Relaxed structures: Pt2Cu2AsPS4

Hydrostatic pressure was applied to Pt2Cu2AsPS4. The atoms and the lattice relaxed at each pressure.

Pt2Cu2AsPS4 (Cm), relaxed in vdW-DF3-opt1 (Quantum ESPRESSO):
{"group": "Cm", "cell": {"a": 15.662, "b": 3.731, "c": 5.8, "beta": 90.44}, "sites": [["As", "2a", 0.2327, 0.5, 0.0925], ["Cu", "2a", 0.0516, 0, 0.0012], ["Cu", "2a", 0.4487, 0.5, 0.4908], ["P", "2a", 0.2682, 0, 0.5913], ["Pt", "2a", 0.1803, 0.5, 0.4915], ["Pt", "2a", 0.3231, 0, 0.973], ["S", "2a", 0.0843, 0, 0.377], ["S", "2a", 0.1141, 0.5, 0.8626], ["S", "2a", 0.3791, 0, 0.3661], ["S", "2a", 0.418, 0.5, 0.8683]]}

Pt2Cu2AsPS4 (Cm), relaxed in HISS+SOC (our DFT code):
{"group": "Cm", "cell": {"a": 15.791, "b": 3.699, "c": 5.757, "beta": 90.32}, "sites": [["As", "2a", 0.2322, 0.5, 0.0892], ["Cu", "2a", 0.0495, 0, 0.9996], ["Cu", "2a", 0.4509, 0.5, 0.4925], ["P", "2a", 0.2684, 0, 0.5881], ["Pt", "2a", 0.1812, 0.5, 0.4884], ["Pt", "2a", 0.3215, 0, 0.9737], ["S", "2a", 0.0885, 0, 0.381], ["S", "2a", 0.1192, 0.5, 0.8616], ["S", "2a", 0.3748, 0, 0.3656], ["S", "2a", 0.4138, 0.5, 0.8749]]}

Pt2Cu2AsPS4 (Cm), relaxed in vdW-DF-cx (SIESTA):
{"group": "Cm", "cell": {"a": 15.747, "b": 3.737, "c": 5.809, "beta": 90.46}, "sites": [["As", "2a", 0.2326, 0.5, 0.0926], ["Cu", "2a", 0.0513, 0, 0.0022], ["Cu", "2a", 0.4488, 0.5, 0.49], ["P", "2a", 0.2683, 0, 0.5916], ["Pt", "2a", 0.1807, 0.5, 0.4922], ["Pt", "2a", 0.3231, 0, 0.9722], ["S", "2a", 0.0852, 0, 0.379], ["S", "2a", 0.1136, 0.5, 0.8612], ["S", "2a", 0.3792, 0, 0.3645], ["S", "2a", 0.4173, 0.5, 0.8689]]}

Pt2Cu2AsPS4 (Cm), at 4 GPa, relaxed in r2SCAN (our DFT code):
{"group": "Cm", "cell": {"a": 15.589, "b": 3.688, "c": 5.752, "beta": 90.35}, "sites": [["As", "2a", 0.232, 0.5, 0.0909], ["Cu", "2a", 0.0509, 0, 0.0018], ["Cu", "2a", 0.4492, 0.5, 0.4916], ["P", "2a", 0.2688, 0, 0.5897], ["Pt", "2a", 0.1808, 0.5, 0.4901], ["Pt", "2a", 0.3224, 0, 0.9729], ["S", "2a", 0.0842, 0, 0.3777], ["S", "2a", 0.1151, 0.5, 0.8636], ["S", "2a", 0.3787, 0, 0.3666], ["S", "2a", 0.4179, 0.5, 0.8695]]}

Pt2Cu2AsPS4 (Cm), at 4 GPa, relaxed in PBEsol (our DFT code):
{"group": "Cm", "cell": {"a": 15.403, "b": 3.685, "c": 5.714, "beta": 90.4}, "sites": [["As", "2a", 0.2324, 0.5, 0.0927], ["Cu", "2a", 0.0518, 0, 0.001], ["Cu", "2a", 0.4483, 0.5, 0.4892], ["P", "2a", 0.2684, 0, 0.5912], ["Pt", "2a", 0.1802, 0.5, 0.4918], ["Pt", "2a", 0.3232, 0, 0.9739], ["S", "2a", 0.0846, 0, 0.3777], ["S", "2a", 0.1134, 0.5, 0.8633], ["S", "2a", 0.38, 0, 0.3656], ["S", "2a", 0.4178, 0.5, 0.868]]}

Pt2Cu2AsPS4 (Cm), at 4 GPa, relaxed in r2SCAN+SOC (our DFT code):
{"group": "Cm", "cell": {"a": 15.591, "b": 3.687, "c": 5.75, "beta": 90.34}, "sites": [["As", "2a", 0.232, 0.5, 0.0908], ["Cu", "2a", 0.0509, 0, 0.0018], ["Cu", "2a", 0.4492, 0.5, 0.4917], ["P", "2a", 0.2687, 0, 0.5897], ["Pt", "2a", 0.1806, 0.5, 0.49], ["Pt", "2a", 0.3225, 0, 0.973], ["S", "2a", 0.0843, 0, 0.3778], ["S", "2a", 0.1151, 0.5, 0.8633], ["S", "2a", 0.3787, 0, 0.3664], ["S", "2a", 0.4178, 0.5, 0.8698]]}

Pt2Cu2AsPS4 (Cm), at 4 GPa, relaxed in HSE06 (our DFT code):
{"group": "Cm", "cell": {"a": 15.606, "b": 3.689, "c": 5.729, "beta": 90.34}, "sites": [["As", "2a", 0.232, 0.5, 0.0903], ["Cu", "2a", 0.05, 0, 0.0007], ["Cu", "2a", 0.4502, 0.5, 0.4907], ["P", "2a", 0.2687, 0, 0.5892], ["Pt", "2a", 0.1812, 0.5, 0.4897], ["Pt", "2a", 0.3218, 0, 0.9736], ["S", "2a", 0.0875, 0, 0.3803], ["S", "2a", 0.1168, 0.5, 0.862], ["S", "2a", 0.3769, 0, 0.3653], ["S", "2a", 0.4149, 0.5, 0.8725]]}

Pt2Cu2AsPS4 (Cm), at 4 GPa, relaxed in HISS+SOC (our DFT code):
{"group": "Cm", "cell": {"a": 15.612, "b": 3.666, "c": 5.709, "beta": 90.32}, "sites": [["As", "2a", 0.2319, 0.5, 0.0896], ["Cu", "2a", 0.0495, 0, 0.0003], ["Cu", "2a", 0.4507, 0.5, 0.4915], ["P", "2a", 0.2688, 0, 0.5885], ["Pt", "2a", 0.1809, 0.5, 0.4888], ["Pt", "2a", 0.3219, 0, 0.9738], ["S", "2a", 0.0879, 0, 0.3808], ["S", "2a", 0.1179, 0.5, 0.8619], ["S", "2a", 0.3761, 0, 0.3654], ["S", "2a", 0.4145, 0.5, 0.8739]]}

Pt2Cu2AsPS4 (Cm), at 8 GPa, relaxed in r2SCAN (our DFT code):
{"group": "Cm", "cell": {"a": 15.443, "b": 3.656, "c": 5.706, "beta": 90.3}, "sites": [["As", "2a", 0.2316, 0.5, 0.0909], ["Cu", "2a", 0.0509, 0, 0.0029], ["Cu", "2a", 0.4491, 0.5, 0.4908], ["P", "2a", 0.2692, 0, 0.5896], ["Pt", "2a", 0.1806, 0.5, 0.4906], ["Pt", "2a", 0.3227, 0, 0.9729], ["S", "2a", 0.0841, 0, 0.3784], ["S", "2a", 0.1141, 0.5, 0.8637], ["S", "2a", 0.3795, 0, 0.3657], ["S", "2a", 0.4182, 0.5, 0.8689]]}

Pt2Cu2AsPS4 (Cm), at 8 GPa, relaxed in PBEsol (our DFT code):
{"group": "Cm", "cell": {"a": 15.259, "b": 3.655, "c": 5.67, "beta": 90.33}, "sites": [["As", "2a", 0.2319, 0.5, 0.0925], ["Cu", "2a", 0.0516, 0, 0.0025], ["Cu", "2a", 0.4483, 0.5, 0.4884], ["P", "2a", 0.2688, 0, 0.591], ["Pt", "2a", 0.1801, 0.5, 0.4923], ["Pt", "2a", 0.3234, 0, 0.9738], ["S", "2a", 0.0846, 0, 0.3785], ["S", "2a", 0.1125, 0.5, 0.8635], ["S", "2a", 0.3808, 0, 0.3646], ["S", "2a", 0.418, 0.5, 0.8674]]}

Pt2Cu2AsPS4 (Cm), at 8 GPa, relaxed in r2SCAN+SOC (our DFT code):
{"group": "Cm", "cell": {"a": 15.444, "b": 3.654, "c": 5.704, "beta": 90.31}, "sites": [["As", "2a", 0.2316, 0.5, 0.0909], ["Cu", "2a", 0.0509, 0, 0.0028], ["Cu", "2a", 0.4491, 0.5, 0.4909], ["P", "2a", 0.2691, 0, 0.5897], ["Pt", "2a", 0.1805, 0.5, 0.4904], ["Pt", "2a", 0.3228, 0, 0.973], ["S", "2a", 0.0842, 0, 0.3784], ["S", "2a", 0.1142, 0.5, 0.8634], ["S", "2a", 0.3795, 0, 0.3656], ["S", "2a", 0.4181, 0.5, 0.8692]]}

Pt2Cu2AsPS4 (Cm), at 8 GPa, relaxed in HSE06 (our DFT code):
{"group": "Cm", "cell": {"a": 15.449, "b": 3.658, "c": 5.685, "beta": 90.28}, "sites": [["As", "2a", 0.2316, 0.5, 0.0905], ["Cu", "2a", 0.05, 0, 0.0022], ["Cu", "2a", 0.45, 0.5, 0.4896], ["P", "2a", 0.2691, 0, 0.5893], ["Pt", "2a", 0.181, 0.5, 0.4904], ["Pt", "2a", 0.3221, 0, 0.9736], ["S", "2a", 0.0872, 0, 0.3808], ["S", "2a", 0.1157, 0.5, 0.8624], ["S", "2a", 0.3779, 0, 0.3644], ["S", "2a", 0.4154, 0.5, 0.8713]]}

Pt2Cu2AsPS4 (Cm), at 8 GPa, relaxed in HISS+SOC (our DFT code):
{"group": "Cm", "cell": {"a": 15.458, "b": 3.637, "c": 5.667, "beta": 90.27}, "sites": [["As", "2a", 0.2315, 0.5, 0.0898], ["Cu", "2a", 0.0495, 0, 0.0015], ["Cu", "2a", 0.4505, 0.5, 0.4904], ["P", "2a", 0.2691, 0, 0.5886], ["Pt", "2a", 0.1808, 0.5, 0.4894], ["Pt", "2a", 0.3222, 0, 0.9738], ["S", "2a", 0.0875, 0, 0.3811], ["S", "2a", 0.1169, 0.5, 0.8623], ["S", "2a", 0.3771, 0, 0.3647], ["S", "2a", 0.415, 0.5, 0.8727]]}

Pt2Cu2AsPS4 (Cm), at 12 GPa, relaxed in r2SCAN (our DFT code):
{"group": "Cm", "cell": {"a": 15.316, "b": 3.627, "c": 5.666, "beta": 90.26}, "sites": [["As", "2a", 0.2312, 0.5, 0.0909], ["Cu", "2a", 0.0508, 0, 0.0041], ["Cu", "2a", 0.449, 0.5, 0.49], ["P", "2a", 0.2695, 0, 0.5895], ["Pt", "2a", 0.1805, 0.5, 0.491], ["Pt", "2a", 0.3229, 0, 0.9729], ["S", "2a", 0.084, 0, 0.3789], ["S", "2a", 0.1134, 0.5, 0.8637], ["S", "2a", 0.3802, 0, 0.3649], ["S", "2a", 0.4185, 0.5, 0.8683]]}

Pt2Cu2AsPS4 (Cm), at 12 GPa, relaxed in PBEsol (our DFT code):
{"group": "Cm", "cell": {"a": 15.132, "b": 3.628, "c": 5.63, "beta": 90.21}, "sites": [["As", "2a", 0.2315, 0.5, 0.0924], ["Cu", "2a", 0.0514, 0, 0.0045], ["Cu", "2a", 0.4482, 0.5, 0.4872], ["P", "2a", 0.2692, 0, 0.5907], ["Pt", "2a", 0.18, 0.5, 0.4929], ["Pt", "2a", 0.3236, 0, 0.9734], ["S", "2a", 0.0847, 0, 0.3797], ["S", "2a", 0.1116, 0.5, 0.864], ["S", "2a", 0.3815, 0, 0.3633], ["S", "2a", 0.4182, 0.5, 0.8664]]}

Pt2Cu2AsPS4 (Cm), at 12 GPa, relaxed in vdW-DF3-opt1 (Quantum ESPRESSO):
{"group": "Cm", "cell": {"a": 15.214, "b": 3.636, "c": 5.662, "beta": 90.24}, "sites": [["As", "2a", 0.2313, 0.5, 0.0921], ["Cu", "2a", 0.0513, 0, 0.006], ["Cu", "2a", 0.4483, 0.5, 0.4881], ["P", "2a", 0.2695, 0, 0.5905], ["Pt", "2a", 0.1801, 0.5, 0.493], ["Pt", "2a", 0.3238, 0, 0.9727], ["S", "2a", 0.0843, 0, 0.3799], ["S", "2a", 0.1112, 0.5, 0.8629], ["S", "2a", 0.3815, 0, 0.3629], ["S", "2a", 0.4188, 0.5, 0.8663]]}

Pt2Cu2AsPS4 (Cm), at 12 GPa, relaxed in LDA (VASP):
{"group": "Cm", "cell": {"a": 15.056, "b": 3.614, "c": 5.612, "beta": 90.24}, "sites": [["As", "2a", 0.2315, 0.5, 0.0925], ["Cu", "2a", 0.0517, 0, 0.0041], ["Cu", "2a", 0.448, 0.5, 0.4879], ["P", "2a", 0.2693, 0, 0.5907], ["Pt", "2a", 0.1797, 0.5, 0.4926], ["Pt", "2a", 0.3239, 0, 0.9738], ["S", "2a", 0.0842, 0, 0.379], ["S", "2a", 0.1112, 0.5, 0.8636], ["S", "2a", 0.3819, 0, 0.3637], ["S", "2a", 0.4186, 0.5, 0.8664]]}

Pt2Cu2AsPS4 (Cm), at 12 GPa, relaxed in r2SCAN+SOC (our DFT code):
{"group": "Cm", "cell": {"a": 15.315, "b": 3.626, "c": 5.664, "beta": 90.25}, "sites": [["As", "2a", 0.2313, 0.5, 0.091], ["Cu", "2a", 0.0508, 0, 0.0041], ["Cu", "2a", 0.449, 0.5, 0.4901], ["P", "2a", 0.2694, 0, 0.5896], ["Pt", "2a", 0.1804, 0.5, 0.4909], ["Pt", "2a", 0.323, 0, 0.973], ["S", "2a", 0.0841, 0, 0.3791], ["S", "2a", 0.1134, 0.5, 0.8636], ["S", "2a", 0.3802, 0, 0.3647], ["S", "2a", 0.4184, 0.5, 0.8685]]}

Pt2Cu2AsPS4 (Cm), at 12 GPa, relaxed in HSE06 (our DFT code):
{"group": "Cm", "cell": {"a": 15.309, "b": 3.631, "c": 5.645, "beta": 90.15}, "sites": [["As", "2a", 0.2312, 0.5, 0.0906], ["Cu", "2a", 0.0498, 0, 0.0041], ["Cu", "2a", 0.4498, 0.5, 0.4882], ["P", "2a", 0.2695, 0, 0.5892], ["Pt", "2a", 0.1809, 0.5, 0.4911], ["Pt", "2a", 0.3224, 0, 0.9733], ["S", "2a", 0.087, 0, 0.3817], ["S", "2a", 0.1147, 0.5, 0.863], ["S", "2a", 0.3788, 0, 0.3632], ["S", "2a", 0.4159, 0.5, 0.87]]}

Pt2Cu2AsPS4 (Cm), at 12 GPa, relaxed in HISS+SOC (our DFT code):
{"group": "Cm", "cell": {"a": 15.325, "b": 3.61, "c": 5.629, "beta": 90.17}, "sites": [["As", "2a", 0.2312, 0.5, 0.09], ["Cu", "2a", 0.0494, 0, 0.0031], ["Cu", "2a", 0.4503, 0.5, 0.4891], ["P", "2a", 0.2695, 0, 0.5887], ["Pt", "2a", 0.1806, 0.5, 0.4901], ["Pt", "2a", 0.3225, 0, 0.9735], ["S", "2a", 0.0873, 0, 0.3818], ["S", "2a", 0.1159, 0.5, 0.8629], ["S", "2a", 0.3779, 0, 0.3637], ["S", "2a", 0.4155, 0.5, 0.8714]]}

Pt2Cu2AsPS4 (Cm), at 12 GPa, relaxed in vdW-DF-cx (SIESTA):
{"group": "Cm", "cell": {"a": 15.301, "b": 3.64, "c": 5.672, "beta": 90.05}, "sites": [["As", "2a", 0.231, 0.5, 0.0918], ["Cu", "2a", 0.0506, 0, 0.009], ["Cu", "2a", 0.4484, 0.5, 0.4865], ["P", "2a", 0.2698, 0, 0.5901], ["Pt", "2a", 0.1805, 0.5, 0.494], ["Pt", "2a", 0.3238, 0, 0.9713], ["S", "2a", 0.0851, 0, 0.383], ["S", "2a", 0.1107, 0.5, 0.8627], ["S", "2a", 0.3816, 0, 0.3599], ["S", "2a", 0.4185, 0.5, 0.8661]]}
